Relaxed point defects in Ca2GaSe4 (P21/c)

Each is one defect in a periodic cell, named by the atoms that it adds and removes. Nearby atoms may have rearranged, and its site needn't be the most stable one. Unless it was free, the lattice is the bulk crystal's, which may come from another functional.

One interstitial Ga atom (Ca32Ga17Se64, charge -1), loosely relaxed in r2SCAN+rVV10:
113
Lattice="0 -11.8541 0 -12.449 0 0.0115 5.0983 0 -18.8845" pbc="T T T"
Se -0.193 -7.421 -18.546
Se -0.267 -1.478 -18.522
Se 3.163 -10.458 -18.341
Se 3.116 -4.475 -18.306
Ca 2.657 -7.48 -17.872
Ca 0.154 -10.408 -17.786
Ca 2.527 -1.5 -17.758
Ca 0.175 -4.5 -17.649
Ga -5.783 -0.804 -17.411
Ga -5.748 -6.951 -17.139
Se -5.756 -10.333 -16.98
Ga -3.395 -9.844 -17.042
Se -5.797 -4.566 -16.865
Ga -3.49 -3.969 -16.874
Se -3.423 -7.455 -16.797
Se -7.614 -1.58 -16.083
Se -3.872 -1.6 -16.137
Se -7.702 -7.537 -15.992
Se 1.529 -11.751 -15.402
Se -1.838 -10.467 -15.387
Se 1.53 -8.991 -15.413
Se 1.497 -6.187 -15.4
Ca 4.03 -4.64 -15.362
Se 1.572 -2.992 -15.409
Ca -8.252 -10.379 -15.318
Se -1.808 -4.468 -15.308
Ca -0.994 -7.537 -14.995
Ca -0.843 -1.526 -14.854
Ga -5.711 -1.655 -14.456
Ca 3.14 -1.531 -13.301
Ca -3.787 -10.346 -13.17
Ca 3.261 -7.505 -13.198
Ca -3.794 -4.703 -13.15
Se -6.388 -11.692 -13.129
Se -6.392 -3.402 -13.094
Se -6.346 -8.762 -12.937
Se -6.37 -6.299 -12.937
Se -3.006 -7.516 -12.849
Se -3.068 -1.581 -12.791
Se 2.889 -10.479 -12.386
Se 2.875 -4.538 -12.425
Se -1.369 -10.442 -11.455
Se 0.876 -7.5 -11.489
Se 0.812 -1.582 -11.538
Se -1.393 -4.528 -11.429
Ga 0.953 -9.889 -11.199
Ga -1.422 -6.914 -11.218
Ga 0.928 -3.985 -11.244
Ga -1.469 -0.954 -11.177
Ca -5.004 -7.493 -10.468
Ca -4.983 -1.563 -10.483
Ca -7.603 -10.393 -10.361
Ca -7.643 -4.589 -10.367
Se -7.948 -1.57 -10.099
Se -8.048 -7.498 -9.957
Se -4.671 -10.434 -9.867
Se -4.681 -4.494 -9.873
Se -2.127 -7.398 -9.004
Se -2.144 -1.458 -8.971
Se 1.201 -4.428 -8.887
Se 1.152 -10.371 -8.841
Ca 0.876 -7.383 -8.523
Ca 0.841 -1.477 -8.53
Ca -1.875 -10.328 -8.379
Ca -1.861 -4.422 -8.394
Ga -7.715 -1.964 -7.757
Ga -5.308 -10.944 -7.61
Ga -7.714 -7.884 -7.644
Ga -5.308 -5.015 -7.617
Se -5.36 -7.392 -7.421
Se -5.372 -1.467 -7.439
Se -7.601 -10.292 -7.204
Se -7.604 -4.363 -7.242
Se -9.611 -1.423 -6.498
Se -9.634 -7.335 -6.426
Ca -10.369 -10.302 -6.011
Se -0.552 -6.123 -5.972
Ca -10.342 -4.411 -6.02
Se -0.59 -2.686 -5.973
Se -3.826 -10.347 -5.863
Se -0.61 -8.537 -5.902
Se -3.844 -4.412 -5.856
Se -0.568 -0.268 -5.915
Ca -3.321 -7.341 -5.219
Ca -3.311 -1.442 -5.238
Ca -6.475 -10.281 -4.279
Ca -6.475 -4.396 -4.279
Se -5.969 -7.365 -3.686
Se -5.942 -1.445 -3.69
Se -9.192 -11.52 -3.592
Se -9.239 -3.188 -3.579
Se -9.231 -9.111 -3.509
Ca 0.47 -1.464 -3.465
Ca 0.499 -7.319 -3.438
Se -9.18 -5.59 -3.413
Se -0.258 -10.314 -3.033
Se -0.248 -4.373 -2.944
Se -2.262 -7.318 -2.214
Se -2.266 -1.408 -2.195
Se -4.522 -10.353 -2.04
Se -4.559 -4.428 -1.992
Ga -4.568 -7.973 -1.878
Ga -2.171 -10.861 -1.779
Ga -4.563 -2.053 -1.841
Ga -2.193 -4.924 -1.741
Ca -7.868 -1.386 -1.317
Ca -10.639 -10.288 -1.063
Ca -7.966 -7.307 -0.974
Ca -10.673 -4.438 -0.932
Se -10.79 -1.455 -0.747
Se -10.968 -7.383 -0.627
Se -7.753 -10.359 -0.363
Se -7.806 -4.243 -0.219

One interstitial Ga atom (Ca32Ga17Se64, charge -3), loosely relaxed in r2SCAN+rVV10:
113
Lattice="0 -11.8541 0 -12.449 0 0.0115 5.0983 0 -18.8845" pbc="T T T"
Se -0.157 -7.425 -18.535
Se -0.233 -1.479 -18.527
Se 3.158 -10.451 -18.328
Se 3.109 -4.47 -18.284
Ca 2.689 -7.468 -17.872
Ca 0.181 -10.416 -17.793
Ca 2.553 -1.501 -17.784
Ca 0.192 -4.487 -17.66
Ga -5.749 -0.782 -17.435
Se -5.733 -10.312 -17.056
Ga -5.73 -6.92 -17.137
Ga -3.371 -9.832 -17.036
Se -5.777 -4.53 -16.959
Ga -3.464 -3.968 -16.884
Se -3.408 -7.447 -16.752
Se -7.593 -1.553 -16.093
Se -3.841 -1.587 -16.135
Se -7.684 -7.515 -15.971
Se 1.561 -11.754 -15.387
Se -1.823 -10.463 -15.357
Ca -8.217 -10.373 -15.375
Se 1.553 -8.992 -15.396
Se 1.518 -6.166 -15.383
Ca 4.074 -4.62 -15.394
Se 1.603 -2.973 -15.394
Se -1.798 -4.449 -15.278
Ca -0.97 -7.528 -15.012
Ca -0.814 -1.519 -14.838
Ga -5.685 -1.646 -14.486
Ca 3.188 -1.522 -13.274
Se -6.362 -11.678 -13.163
Ca 3.274 -7.505 -13.208
Ca -3.755 -10.346 -13.148
Ca -3.764 -4.689 -13.118
Se -6.376 -3.406 -13.145
Se -6.293 -8.759 -12.975
Se -6.319 -6.298 -12.97
Se -2.968 -7.512 -12.844
Se -3.054 -1.575 -12.766
Se 2.892 -10.47 -12.367
Se 2.888 -4.535 -12.416
Se 0.892 -7.505 -11.463
Se 0.823 -1.585 -11.526
Se -1.348 -10.435 -11.433
Se -1.364 -4.52 -11.41
Ga -1.401 -6.904 -11.203
Ga 0.965 -3.989 -11.187
Ga -1.453 -0.942 -11.151
Ga 0.977 -9.896 -11.129
Ca -4.959 -7.494 -10.47
Ca -7.531 -10.396 -10.417
Ca -7.564 -4.588 -10.427
Ca -4.919 -1.557 -10.43
Se -7.862 -1.57 -10.182
Se -7.957 -7.5 -10.056
Se -4.634 -10.434 -9.857
Se -4.638 -4.494 -9.873
Se -2.154 -7.399 -9.001
Se -2.155 -1.456 -8.953
Se 1.127 -10.367 -8.781
Se 1.175 -4.425 -8.842
Ca 0.798 -7.381 -8.502
Ca 0.801 -1.478 -8.497
Ca -1.871 -10.327 -8.318
Ca -1.856 -4.42 -8.346
Ga -7.723 -1.963 -7.821
Ga -7.726 -7.891 -7.733
Ga -5.32 -10.943 -7.589
Ga -5.32 -5.013 -7.607
Se -5.373 -7.39 -7.432
Se -5.381 -1.466 -7.429
Se -7.617 -10.291 -7.27
Se -7.617 -4.367 -7.329
Se -9.644 -7.327 -6.56
Se -9.606 -1.42 -6.586
Se -0.539 -6.111 -5.957
Se -0.57 -2.687 -5.956
Se -3.835 -10.344 -5.858
Se -0.595 -8.531 -5.875
Ca -10.254 -4.416 -5.852
Se -3.858 -4.408 -5.858
Se -0.55 -0.263 -5.881
Ca -10.281 -10.246 -5.817
Ca -3.295 -7.335 -5.213
Ca -3.274 -1.443 -5.203
Ca -6.623 -10.257 -4.164
Ca -6.593 -4.415 -4.169
Se -5.85 -7.362 -3.698
Se -5.853 -1.449 -3.7
Se -9.171 -11.628 -3.534
Se -9.197 -3.116 -3.481
Ca 0.762 -1.437 -3.518
Se -9.184 -8.675 -3.431
Ca 0.578 -7.306 -3.402
Se -9.161 -5.984 -3.415
Se -0.218 -10.305 -3.024
Se -0.208 -4.361 -2.935
Se -2.197 -7.321 -2.17
Se -2.181 -1.422 -2.17
Se -4.478 -10.356 -2.046
Se -4.509 -4.423 -2
Ga -4.501 -7.977 -1.865
Ga -2.122 -10.88 -1.779
Ga -4.495 -2.042 -1.841
Ga -2.14 -4.921 -1.732
Ca -7.886 -1.406 -1.47
Ca -10.435 -10.278 -1.233
Ca -10.455 -4.471 -1.121
Ca -7.955 -7.339 -1.005
Se -10.758 -1.485 -0.728
Se -10.96 -7.399 -0.572
Se -7.65 -10.37 -0.317
Se -7.684 -4.26 -0.183

One interstitial Se atom (Ca32Ga16Se65, charge +2), relaxed in r2SCAN+rVV10:
113
Lattice="0 -11.8541 0 -12.449 0 0.0115 5.0983 0 -18.8845" pbc="T T T"
Ca 4.024 -1.659 -18.607
Se 0.307 -7.772 -18.471
Se 3.658 -10.558 -18.434
Se 3.475 -4.574 -18.306
Ca 3.458 -7.554 -18.147
Ca 0.372 -5.072 -17.883
Ca 0.815 -10.369 -17.365
Ga -2.916 -9.86 -17.056
Se 0.017 -2.355 -17.14
Ga -5.315 -1.023 -17.052
Ga -5.313 -6.959 -17.01
Ga -2.923 -3.957 -16.935
Se -2.976 -7.468 -16.842
Se -3.008 -1.559 -16.823
Se -5.211 -10.51 -16.522
Se -5.22 -4.57 -16.545
Se 2.282 -2.203 -16.335
Se -7.264 -7.542 -15.856
Se -7.281 -1.619 -15.887
Se 1.789 -6.286 -15.436
Ca -7.913 -10.451 -15.317
Se -1.411 -10.429 -15.3
Se 1.948 -8.664 -15.287
Ca -7.95 -4.632 -15.316
Se -1.387 -4.503 -15.183
Se 1.939 -0.255 -14.946
Ca -0.873 -7.509 -14.602
Ca -1.031 -1.441 -14.485
Ca -3.993 -10.412 -13.575
Ca -3.982 -4.516 -13.541
Se -3.43 -7.444 -12.991
Se -6.66 -9.24 -12.869
Ca 3.133 -7.435 -12.858
Se -6.644 -3.303 -12.877
Se -3.485 -1.502 -12.931
Se -6.697 -11.643 -12.835
Se -6.708 -5.705 -12.838
Se 2.445 -4.38 -12.564
Ca 3.214 -1.498 -12.619
Se 2.431 -10.442 -12.37
Se 0.388 -7.48 -11.719
Se 0.349 -1.555 -11.703
Se -1.84 -10.385 -11.465
Se -1.839 -4.457 -11.431
Ga -1.91 -6.843 -11.269
Ga 0.504 -3.952 -11.301
Ga 0.482 -9.867 -11.206
Ga -1.933 -0.91 -11.221
Ca -5.32 -7.437 -10.42
Ca -5.338 -1.528 -10.414
Ca -8.09 -10.405 -10.192
Ca -8.203 -4.493 -10.208
Se -8.41 -7.456 -9.917
Se -5.071 -10.382 -9.831
Se -5.113 -4.46 -9.814
Se -8.421 -1.518 -9.829
Se -2.449 -7.369 -9.029
Se 0.988 -4.385 -8.981
Se -2.468 -1.448 -8.995
Se 0.856 -10.292 -8.873
Ca 0.581 -7.325 -8.599
Ca 0.599 -1.425 -8.608
Ca -2.204 -10.304 -8.421
Ca -2.17 -4.393 -8.409
Ga -5.596 -10.895 -7.591
Ga -8.018 -7.869 -7.56
Ga -5.601 -4.983 -7.568
Ga -8.006 -1.965 -7.486
Se -5.687 -7.365 -7.366
Se -5.682 -1.428 -7.401
Se -7.886 -10.261 -7.119
Se -7.883 -4.348 -7.076
Se -9.987 -7.317 -6.419
Se -9.995 -1.404 -6.391
Se -0.776 -6.086 -6
Se -0.819 -2.676 -6.011
Se -0.772 -0.274 -5.998
Ca -10.604 -10.282 -5.897
Se -4.013 -10.311 -5.923
Se -0.838 -8.484 -5.923
Ca -10.593 -4.401 -5.903
Se -4.033 -4.398 -5.884
Ca -3.466 -1.408 -5.425
Ca -3.482 -7.317 -5.302
Ca -6.492 -10.279 -4.239
Ca -6.474 -4.412 -4.169
Ca 0.735 -1.438 -3.666
Ca 0.654 -7.329 -3.561
Se -5.91 -1.493 -3.644
Se -9.096 -11.522 -3.524
Se -9.176 -9.121 -3.469
Se -5.907 -7.38 -3.49
Se -9.109 -5.633 -3.43
Se -9.149 -3.234 -3.43
Se 0.036 -10.299 -3.043
Se 0.03 -4.355 -2.904
Se -2.017 -1.407 -2.506
Se -2.062 -7.34 -2.315
Se -4.269 -10.435 -2.162
Ga -4.27 -2.067 -2.056
Ga -1.944 -10.874 -1.939
Ga -4.326 -8.075 -1.881
Se -4.299 -4.419 -1.923
Ga -1.945 -4.964 -1.809
Ca -7.842 -1.392 -1.146
Ca -7.829 -7.432 -1.041
Ca -10.659 -10.293 -0.763
Ca -10.439 -4.452 -0.82
Se -10.913 -7.353 -0.471
Se -10.777 -1.447 -0.545
Se -7.703 -10.343 -0.446
Se -7.451 -4.455 -0.309
Se -4.983 -0.815 -0.079

One interstitial Se atom (Ca32Ga16Se65, charge +4), relaxed in r2SCAN+rVV10:
113
Lattice="0 -11.8541 0 -12.449 0 0.0115 5.0983 0 -18.8845" pbc="T T T"
Ca 3.637 -7.764 -18.789
Se 4.007 -4.411 -18.808
Se 0.287 -7.576 -18.497
Se 0.16 -1.613 -18.525
Se 3.346 -10.553 -18.384
Ca 3.178 -1.634 -18.11
Ca 0.313 -10.572 -18.043
Ca 0.265 -4.583 -17.923
Ga -2.925 -9.918 -17.074
Ga -5.327 -1.084 -17.075
Se 2.992 -5.724 -16.962
Ga -2.999 -4.025 -16.964
Se -3.019 -7.533 -16.853
Ga -5.331 -7.035 -16.94
Se -3.029 -1.642 -16.802
Se -5.208 -10.538 -16.622
Se -5.298 -4.67 -16.463
Se -7.298 -1.653 -15.922
Ca -7.981 -10.753 -15.747
Se -7.276 -7.766 -15.575
Se 1.92 -2.882 -15.596
Se 1.773 -0.503 -15.47
Se -1.377 -10.453 -15.36
Se -1.384 -4.591 -15.292
Se 1.723 -7.127 -14.961
Ca -7.856 -4.326 -15.023
Se 1.962 -9.468 -14.745
Ca -0.868 -1.637 -14.704
Ca -1.139 -7.528 -14.582
Ca -3.868 -10.427 -13.692
Ca -3.892 -4.452 -13.555
Se -6.601 -8.717 -13.382
Se -6.738 -11.075 -13.099
Ca 3.175 -1.578 -13.004
Se -3.41 -1.432 -12.999
Se -3.466 -7.404 -12.856
Se -6.472 -3.18 -12.762
Se -6.59 -5.568 -12.652
Se 2.325 -10.229 -12.467
Ca 3.253 -7.21 -12.513
Se 2.558 -4.44 -12.422
Se 0.457 -1.492 -11.8
Se 0.386 -7.366 -11.663
Se -1.896 -10.326 -11.418
Se -1.776 -4.349 -11.436
Ga 0.571 -3.878 -11.262
Ga -1.836 -0.869 -11.309
Ga 0.348 -9.708 -11.192
Ga -1.891 -6.716 -11.207
Ca -5.131 -1.519 -10.331
Ca -5.137 -7.313 -10.225
Ca -8.014 -4.409 -10.149
Ca -8.137 -10.384 -9.999
Se -8.256 -1.437 -10.028
Se -5.115 -10.326 -9.884
Se -8.179 -7.443 -9.867
Se -4.94 -4.39 -9.722
Se 1.278 -10.284 -9.083
Se -2.336 -1.374 -9.057
Se -2.377 -7.307 -8.978
Se 0.996 -4.314 -8.937
Ca 0.658 -7.292 -8.596
Ca 0.675 -1.355 -8.631
Ca -2.191 -10.271 -8.373
Ca -2.098 -4.309 -8.344
Ga -5.549 -10.85 -7.601
Ga -7.923 -1.879 -7.614
Ga -7.914 -7.829 -7.467
Ga -5.499 -4.891 -7.487
Se -5.599 -1.376 -7.386
Se -5.608 -7.286 -7.296
Se -7.808 -4.266 -7.122
Se -7.815 -10.212 -7.033
Se -9.883 -1.342 -6.468
Se -9.915 -7.26 -6.436
Se -0.736 -8.599 -6.11
Se -0.7 -0.081 -6.071
Se -0.718 -6.193 -5.982
Se -0.759 -2.483 -5.963
Ca -10.552 -10.266 -5.899
Se -3.996 -10.279 -5.917
Ca -10.538 -4.316 -5.904
Se -3.932 -4.344 -5.804
Ca -3.432 -7.338 -5.35
Ca -3.432 -1.347 -5.263
Ca -6.49 -10.298 -4.184
Ca -6.482 -4.391 -4.168
Se -5.947 -7.387 -3.555
Ca 0.694 -7.354 -3.646
Se -5.954 -1.455 -3.575
Ca 0.65 -1.355 -3.553
Se -9.151 -11.487 -3.506
Se -9.202 -9.091 -3.381
Se -9.138 -5.632 -3.405
Se -9.169 -3.23 -3.432
Se 0 -4.339 -3.135
Se -0.017 -10.251 -2.915
Se -2.139 -7.315 -2.633
Se -2.086 -1.462 -2.343
Ga -2.044 -4.941 -2.152
Se -4.306 -10.384 -2.131
Se -4.357 -4.45 -2.004
Ga -2.007 -10.943 -1.933
Ga -4.389 -8.002 -1.899
Ga -4.402 -2.049 -1.9
Ca -7.722 -7.433 -1.037
Ca -7.778 -1.537 -1.026
Ca -10.478 -10.406 -0.853
Ca -10.562 -4.46 -0.868
Se -10.83 -1.492 -0.521
Se -7.515 -10.439 -0.43
Se -10.983 -7.446 -0.36
Se -7.591 -4.524 -0.334

One interstitial Se atom (Ca32Ga16Se65, charge -2), relaxed in r2SCAN+rVV10:
113
Lattice="0 -11.8541 0 -12.449 0 0.0115 5.0983 0 -18.8845" pbc="T T T"
Se -0.08 -7.499 -18.581
Se 3.586 -4.658 -18.631
Se -0.031 -1.573 -18.494
Se 3.185 -10.513 -18.332
Ca 3.088 -1.658 -18.15
Ca 2.914 -7.526 -18.037
Ca 0.029 -4.613 -17.99
Ca 0.182 -10.454 -17.872
Ga -3.358 -9.806 -17.088
Ga -5.665 -6.912 -17.123
Ga -3.277 -3.912 -17.069
Ga -5.765 -0.961 -17.06
Se -3.437 -1.514 -16.957
Se -3.336 -7.418 -16.902
Se -5.652 -10.42 -16.787
Se -5.566 -4.517 -16.768
Se 2.116 -3.676 -16.156
Se -7.599 -7.489 -15.953
Se -7.671 -1.529 -15.837
Se 1.637 -6.375 -15.56
Se -1.784 -10.349 -15.432
Se 1.596 -8.875 -15.388
Se -1.63 -4.418 -15.449
Se 1.45 -0.013 -15.393
Ca -8.088 -10.418 -15.073
Ca -1.235 -1.363 -15.142
Ca -1.005 -7.473 -14.981
Ca -7.759 -4.537 -14.872
Se 1.438 -2.209 -14.429
Ca -3.845 -10.356 -13.288
Ca -3.842 -4.527 -13.337
Ca 3.371 -7.502 -13.06
Se -6.348 -11.668 -12.867
Se -6.367 -8.844 -12.873
Se -3.049 -7.431 -12.922
Se -3.041 -1.509 -12.925
Se -6.362 -6.172 -12.84
Se -6.265 -3.097 -12.831
Ca -8.685 -1.51 -12.714
Se 2.849 -10.469 -12.391
Se 2.765 -4.532 -12.422
Se 0.828 -7.463 -11.568
Se -1.415 -10.41 -11.527
Se -1.42 -4.452 -11.513
Ga -1.464 -6.836 -11.283
Se 0.909 -1.491 -11.345
Ga -1.431 -0.946 -11.283
Ga 0.896 -9.853 -11.25
Ga 0.885 -3.891 -11.142
Ca -5.039 -1.506 -10.61
Ca -5.007 -7.446 -10.479
Ca -7.514 -4.528 -10.539
Ca -7.55 -10.357 -10.437
Se -8.093 -7.443 -9.936
Se -7.995 -1.538 -9.919
Se -4.659 -10.375 -9.785
Se -4.671 -4.464 -9.77
Se -2.134 -7.35 -9.062
Se -2.19 -1.437 -9.074
Se 1.149 -10.337 -8.902
Se 1.06 -4.426 -8.797
Ca -1.902 -10.316 -8.475
Ca 0.847 -7.395 -8.548
Ca 0.757 -1.427 -8.455
Ca -1.947 -4.377 -8.418
Ga -5.339 -10.932 -7.573
Ga -7.771 -7.9 -7.633
Ga -5.342 -5.006 -7.555
Ga -7.728 -1.994 -7.607
Se -5.417 -7.389 -7.424
Se -5.386 -1.459 -7.436
Se -7.653 -10.303 -7.202
Se -7.653 -4.382 -7.171
Se -9.688 -7.351 -6.397
Se -9.677 -1.434 -6.434
Se -0.648 -8.672 -6.073
Ca -10.408 -10.347 -6.038
Ca -10.441 -4.388 -5.963
Se -0.622 -0.139 -6.039
Se -0.631 -6.259 -5.885
Se -0.689 -2.553 -5.911
Se -3.932 -10.355 -5.762
Se -3.875 -4.433 -5.782
Ca -3.372 -7.409 -5.294
Ca -3.396 -1.419 -5.252
Ca -6.569 -10.359 -4.24
Ca -6.566 -4.41 -4.238
Se -6.069 -7.414 -3.669
Se -6.043 -1.497 -3.623
Se -9.298 -11.598 -3.452
Se -9.318 -9.189 -3.531
Ca 0.515 -7.454 -3.499
Se -9.261 -5.6 -3.509
Ca 0.486 -1.386 -3.487
Se -9.346 -3.19 -3.433
Se -0.247 -4.4 -3.215
Se -0.244 -10.33 -2.961
Se -2.284 -7.409 -2.387
Se -2.283 -1.429 -2.329
Se -4.51 -4.476 -2.054
Se -4.538 -10.409 -2.04
Ga -2.16 -5.01 -1.983
Ga -4.588 -8.028 -1.938
Ga -4.57 -2.088 -1.87
Ga -2.184 -10.888 -1.781
Ca -8.011 -7.372 -1.09
Ca -8.035 -1.47 -1.075
Ca -10.749 -10.372 -0.882
Ca -10.947 -4.431 -0.894
Se -11.035 -7.414 -0.602
Se -11.22 -1.465 -0.531
Se -7.765 -10.362 -0.412
Se -7.808 -4.429 -0.436

One interstitial Se atom (Ca32Ga16Se65, charge -4), loosely relaxed in r2SCAN+rVV10:
113
Lattice="0 -11.8541 0 -12.449 0 0.0115 5.0983 0 -18.8845" pbc="T T T"
Se -0.174 -7.402 -18.865
Se 0.048 -1.489 -18.502
Ca 3.633 -7.497 -18.43
Se 3.221 -10.406 -18.276
Se 3.23 -4.568 -18.33
Ca 0.252 -10.367 -17.978
Ca 2.987 -1.548 -17.97
Ca 0.266 -4.53 -17.937
Ga -5.488 -0.981 -17.085
Ga -3.07 -9.778 -17.035
Ga -5.477 -6.921 -16.988
Ga -3.086 -3.894 -17.03
Se -3.142 -7.408 -16.806
Se -3.158 -1.506 -16.838
Se -5.36 -10.445 -16.681
Se -5.39 -4.511 -16.709
Se 1.465 -7.443 -16.385
Se -7.454 -1.556 -15.973
Se -7.489 -7.471 -15.921
Se -1.47 -10.35 -15.384
Se -1.499 -4.491 -15.371
Se 1.801 -2.779 -15.39
Se 1.772 -0.309 -15.37
Ca -7.872 -10.482 -15.131
Ca -7.881 -4.429 -15.125
Ca -0.856 -1.53 -14.876
Se 1.954 -9.147 -14.643
Se 1.905 -5.761 -14.648
Ca -0.725 -7.481 -14.497
Ca -3.966 -10.451 -13.543
Ca -3.957 -4.438 -13.505
Se -3.138 -1.493 -12.991
Ca 3.273 -1.541 -12.998
Se -6.436 -9.103 -12.871
Ca -8.846 -7.444 -12.866
Se -3.189 -7.411 -12.935
Se -6.469 -5.769 -12.86
Se -6.456 -2.848 -12.866
Se -6.482 -0.174 -12.868
Se 2.596 -10.513 -12.275
Se 2.634 -4.426 -12.246
Se -1.644 -10.355 -11.487
Se 0.644 -7.443 -11.532
Se -1.628 -4.453 -11.472
Se 0.644 -1.518 -11.541
Ga -1.646 -0.881 -11.27
Ga -1.671 -6.832 -11.207
Ga 0.669 -9.828 -11.111
Ga 0.668 -3.888 -11.082
Ca -5.212 -7.426 -10.663
Ca -7.627 -10.414 -10.492
Ca -7.608 -4.415 -10.471
Ca -5.117 -1.49 -10.491
Se -8.174 -7.431 -9.991
Se -8.13 -1.498 -9.963
Se -4.796 -10.364 -9.781
Se -4.775 -4.412 -9.783
Se -2.329 -7.329 -8.987
Se -2.321 -1.395 -9.04
Se 0.907 -10.286 -8.783
Se 0.889 -4.35 -8.748
Ca 0.635 -7.319 -8.515
Ca 0.617 -1.385 -8.509
Ca -2.082 -10.275 -8.374
Ca -2.084 -4.338 -8.358
Ga -7.878 -7.858 -7.664
Ga -5.477 -10.903 -7.568
Ga -5.474 -4.955 -7.572
Ga -7.91 -1.931 -7.636
Se -5.53 -7.34 -7.539
Se -5.554 -1.424 -7.376
Se -7.774 -10.249 -7.207
Se -7.776 -4.329 -7.19
Se -9.826 -7.299 -6.518
Se -9.863 -1.374 -6.494
Se -0.717 -8.532 -5.932
Se -0.665 -6.129 -5.921
Se -0.772 -2.554 -5.88
Se -0.705 -0.152 -5.926
Ca -10.408 -10.271 -5.763
Se -3.979 -10.298 -5.846
Se -3.975 -4.366 -5.839
Ca -10.413 -4.363 -5.725
Ca -3.417 -7.308 -5.398
Ca -3.436 -1.364 -5.228
Ca -6.686 -10.283 -4.161
Ca -6.706 -4.36 -4.128
Se -5.944 -7.363 -3.855
Se -5.93 -1.42 -3.599
Ca 0.659 -7.317 -3.472
Ca 0.691 -1.366 -3.471
Se -9.207 -11.693 -3.407
Se -9.238 -8.831 -3.395
Se -9.217 -5.874 -3.394
Se -9.241 -2.938 -3.394
Se -0.122 -10.247 -2.903
Se -0.128 -4.318 -2.949
Se -2.183 -7.255 -2.461
Se -2.133 -1.368 -2.224
Se -4.403 -10.338 -2.126
Ga -4.482 -7.945 -2.102
Se -4.44 -4.38 -2.085
Ga -4.44 -1.999 -1.863
Ga -2.072 -10.831 -1.755
Ga -2.104 -4.884 -1.826
Ca -7.944 -7.349 -1.155
Ca -7.93 -1.423 -1.166
Ca -10.437 -10.326 -1.014
Ca -10.451 -4.382 -1.035
Se -11.005 -7.358 -0.47
Se -10.934 -1.418 -0.524
Se -7.577 -10.359 -0.377
Se -7.573 -4.383 -0.383

Ca in place of one Ga atom (Ca33Ga15Se64, charge +1), loosely relaxed in r2SCAN+rVV10:
112
Lattice="0 -11.8541 0 -12.449 0 0.0115 5.0983 0 -18.8845" pbc="T T T"
Se 3.662 -10.426 -18.464
Se 0.288 -7.431 -18.497
Se 0.294 -1.511 -18.43
Se 3.643 -4.475 -18.339
Ca 3.397 -7.451 -18.06
Ca 3.315 -1.509 -18.056
Ca 0.538 -10.412 -17.872
Ca 0.529 -4.501 -17.843
Ga -2.902 -9.803 -17.058
Ga -2.915 -3.868 -17.067
Ga -5.307 -0.972 -17.105
Ga -5.321 -6.94 -17.034
Se -2.969 -7.416 -16.864
Se -2.984 -1.493 -16.831
Se -5.184 -10.442 -16.643
Se -5.204 -4.529 -16.604
Se -7.214 -7.547 -15.775
Se -7.228 -1.449 -15.842
Ca -7.992 -10.416 -15.557
Se 1.869 -8.679 -15.49
Se 1.815 -6.27 -15.488
Se -1.348 -10.406 -15.361
Se -1.382 -4.46 -15.359
Ca -7.939 -4.405 -15.411
Se 1.907 -2.67 -15.361
Se 1.849 -0.268 -15.422
Ca -0.855 -7.47 -14.748
Ca -0.835 -1.538 -14.697
Ca -3.744 -10.424 -13.678
Ca -3.938 -4.456 -13.671
Se -3.434 -7.467 -13.11
Ca 2.993 -7.36 -13.055
Se -6.642 -5.516 -13.062
Se -3.451 -1.465 -13.018
Se -6.612 -10.83 -12.948
Se -6.597 -3.131 -12.868
Ca 3.15 -1.513 -12.904
Se 2.487 -4.508 -12.466
Se -6.858 -8.498 -12.393
Se 2.578 -10.469 -12.3
Se 0.419 -7.566 -11.777
Se 0.391 -1.583 -11.755
Se -1.815 -4.506 -11.559
Se -1.807 -10.419 -11.414
Ga -1.872 -6.891 -11.417
Ga 0.549 -9.968 -11.267
Ga 0.512 -3.977 -11.325
Ga -1.902 -0.948 -11.296
Ca -7.915 -4.568 -10.424
Se -8.021 -7.742 -10.35
Ca -5.249 -1.577 -10.313
Ca -5.04 -7.529 -10.237
Se -8.347 -1.609 -9.941
Se -4.98 -4.52 -9.811
Ca -8.464 -10.542 -9.666
Se -5.147 -10.504 -9.708
Se -2.385 -7.428 -9.181
Se -2.439 -1.498 -9.06
Se 0.81 -4.443 -8.987
Se 0.914 -10.37 -8.884
Ca 0.421 -7.405 -8.657
Ca 0.541 -1.495 -8.577
Ca -2.232 -4.442 -8.458
Ca -2.324 -10.362 -8.368
Ga -5.563 -5.101 -7.562
Ga -8 -2.136 -7.577
Ga -5.699 -10.987 -7.443
Se -5.46 -7.45 -7.397
Se -7.955 -4.58 -7.382
Se -5.707 -1.543 -7.308
Se -7.814 -10.158 -6.78
Se -10.298 -7.406 -6.525
Se -9.936 -1.455 -6.427
Se -1.032 -6.121 -6.073
Ca -10.745 -4.509 -6.118
Se -1.071 -8.53 -6.043
Se -0.869 -2.726 -6.018
Se -0.776 -0.327 -5.973
Ca -10.595 -10.333 -5.911
Se -4.028 -10.46 -5.821
Se -4.176 -4.365 -5.778
Ca -7.738 -7.414 -5.749
Ca -3.552 -7.306 -5.255
Ca -3.482 -1.487 -5.244
Ca -6.401 -10.457 -4.049
Se -9.165 -3.363 -3.932
Ca 0.655 -7.364 -3.822
Ca -6.383 -4.333 -3.836
Ca 0.707 -1.486 -3.608
Se -9.097 -11.461 -3.461
Se -9.152 -9.055 -3.368
Se -5.852 -7.382 -3.429
Se -9.044 -5.739 -3.397
Se -5.903 -1.472 -3.388
Se 0.069 -10.291 -3.108
Se 0.114 -4.403 -3.024
Se -1.942 -7.331 -2.258
Se -1.986 -1.416 -2.3
Se -4.196 -10.362 -2.021
Se -4.139 -4.422 -1.956
Ga -1.863 -10.873 -1.928
Ga -4.196 -7.993 -1.807
Ga -1.805 -4.947 -1.812
Ga -4.256 -2.04 -1.776
Ca -7.723 -7.358 -0.965
Ca -10.537 -10.304 -0.865
Ca -7.693 -1.362 -0.944
Ca -10.504 -4.437 -0.821
Se -10.753 -1.451 -0.568
Se -10.863 -7.349 -0.469
Se -7.481 -4.367 -0.451
Se -7.429 -10.324 -0.405
